Relaxed point defects in Zr2V2C3 (C2/m)

Each is one defect in a periodic cell, named by the atoms that it adds and removes. Nearby atoms may have rearranged, and its site needn't be the most stable one. Unless it was free, the lattice is the bulk crystal's, which may come from another functional.

Ge in place of one C atom (C26GeV18Zr18), relaxed in r2SCAN:
63
Lattice="0 -9.5253 0 -7.1479 4.7627 5.0553 -9.2096 0 -4.9809" pbc="T T T"
C -6.904 -7.911 -3.705
C -6.916 -4.763 -3.686
C -6.904 -1.614 -3.705
V -8.111 0 -3.463
V -8.132 -6.338 -3.304
V -8.132 -3.187 -3.304
V -6.385 -7.72 -1.724
V -6.499 -4.763 -1.685
V -6.385 -1.805 -1.724
V -11.998 -6.343 -1.648
V -11.998 -3.183 -1.648
V -11.988 0 -1.645
C -7.748 -6.318 -1.296
C -13.221 -4.763 -1.281
C -7.748 -3.207 -1.296
C -13.208 -1.586 -1.276
C -13.208 1.586 -1.276
Ge -7.706 0 -1.241
Zr -3.944 -6.337 -0.782
Zr -9.409 -4.763 -0.768
Zr -14.872 -3.157 -0.801
Zr -3.944 -3.189 -0.782
Zr -14.874 0 -0.775
Zr -3.971 0 -0.782
Zr -14.872 3.157 -0.801
Zr -9.511 -1.681 -0.724
Zr -9.511 1.681 -0.724
C -5.432 -7.91 0.044
C -5.446 -4.763 0.034
C -5.432 -1.615 0.044
C -10.91 0 0.049
C -10.934 -6.329 0.065
C -10.934 -3.197 0.065
Zr -1.491 -7.939 0.814
Zr -1.491 -4.763 0.827
Zr -1.491 -1.586 0.814
Zr -6.957 -6.344 0.856
Zr -12.413 -4.763 0.861
Zr -6.957 -3.181 0.856
Zr -12.41 -1.574 0.856
Zr -12.41 1.574 0.856
Zr -6.87 0 1.091
C -3.134 0 1.344
C -3.134 -6.347 1.351
C -8.63 -4.763 1.372
C -3.134 -3.178 1.351
C -8.62 -1.6 1.388
C -8.62 1.6 1.388
V -4.367 -4.763 1.72
V -4.352 -1.586 1.725
V -4.352 1.586 1.725
V -9.865 -3.186 1.78
V -9.839 0 1.755
V -9.865 3.186 1.78
V -8.256 -4.763 3.342
V -8.243 -1.592 3.367
V -8.243 1.592 3.367
C -9.449 0 3.748
C -9.462 -3.178 3.757
C -9.462 3.178 3.757
C -7.159 -4.763 4.993
C -7.153 -1.584 5.049
C -7.153 1.584 5.049
